Relaxed structures: Ni7Au2

In Ni7Au2, one Ni atom in 21 (next to 6 Au and 6 Ni) was replaced by Fe, Cu or Pt. All runs used one cell of 27 atoms, in which the atoms and the lattice relaxed.

Ni7Au2 (P-31m), spin-polarized, relaxed in r2SCAN:
{"group": "P-31m", "cell": {"a": 4.531, "c": 6.228}, "sites": [["Au", "2c", "1/3", "2/3", 0], ["Ni", "1a", 0, 0, 0], ["Ni", "6k", 0, 0.3259, 0.3492]]}

Fe substituting for Ni (next to 6 Au and 6 Ni) in Ni7Au2 (P-31m), 1 in 21, spin-polarized, relaxed in r2SCAN:
{"group": "R-3m", "cell": {"a": 7.879, "c": 18.658}, "sites": [["Au", "18f", 0, 0.334, 0], ["Fe", "3a", 0, 0, 0], ["Ni", "6c", 0, 0, 0.3328], ["Ni", "18h", 0.1079, 0.2157, 0.8842], ["Ni", "18h", 0.1082, 0.2164, 0.5503], ["Ni", "18h", 0.1085, 0.2171, 0.2168]]}

Fe substituting for Ni (next to 6 Au and 6 Ni) in Ni7Au2 (P-31m), 1 in 21, spin-polarized, relaxed in PBEsol:
{"group": "R-3m", "cell": {"a": 7.806, "c": 18.556}, "sites": [["Au", "18f", 0, 0.3339, 0], ["Fe", "3a", 0, 0, 0], ["Ni", "6c", 0, 0, 0.3329], ["Ni", "18h", 0.1081, 0.2163, 0.885], ["Ni", "18h", 0.1087, 0.2174, 0.551], ["Ni", "18h", 0.109, 0.2179, 0.2173]]}

Cu substituting for Ni (next to 6 Au and 6 Ni) in Ni7Au2 (P-31m), 1 in 21, spin-polarized, relaxed in r2SCAN:
{"group": "R-3m", "cell": {"a": 7.855, "c": 18.73}, "sites": [["Au", "18f", 0, 0.3334, 0], ["Cu", "3a", 0, 0, 0], ["Ni", "6c", 0, 0, 0.3331], ["Ni", "18h", 0.1084, 0.2169, 0.2171], ["Ni", "18h", 0.1087, 0.2173, 0.5503], ["Ni", "18h", 0.1092, 0.2183, 0.883]]}

Cu substituting for Ni (next to 6 Au and 6 Ni) in Ni7Au2 (P-31m), 1 in 21, spin-polarized, relaxed in PBEsol:
{"group": "R-3m", "cell": {"a": 7.794, "c": 18.617}, "sites": [["Au", "18f", 0, 0.3335, 0], ["Cu", "3a", 0, 0, 0], ["Ni", "6c", 0, 0, 0.3333], ["Ni", "18h", 0.1088, 0.2177, 0.2177], ["Ni", "18h", 0.109, 0.218, 0.5509], ["Ni", "18h", 0.1095, 0.219, 0.8836]]}

Pt substituting for Ni (next to 6 Au and 6 Ni) in Ni7Au2 (P-31m), 1 in 21, spin-polarized, relaxed in r2SCAN:
{"group": "R-3m", "cell": {"a": 7.926, "c": 18.675}, "sites": [["Au", "18f", 0, 0.3374, 0], ["Ni", "6c", 0, 0, 0.3329], ["Ni", "18h", 0.1078, 0.2155, 0.5501], ["Ni", "18h", 0.108, 0.216, 0.2164], ["Ni", "18h", 0.1109, 0.2218, 0.883], ["Pt", "3a", 0, 0, 0]]}

Pt substituting for Ni (next to 6 Au and 6 Ni) in Ni7Au2 (P-31m), 1 in 21, spin-polarized, relaxed in PBEsol:
{"group": "R-3m", "cell": {"a": 7.863, "c": 18.586}, "sites": [["Au", "18f", 0, 0.3373, 0], ["Ni", "6c", 0, 0, 0.3331], ["Ni", "18h", 0.1082, 0.2163, 0.5507], ["Ni", "18h", 0.1086, 0.2172, 0.217], ["Ni", "18h", 0.1105, 0.221, 0.8836], ["Pt", "3a", 0, 0, 0]]}
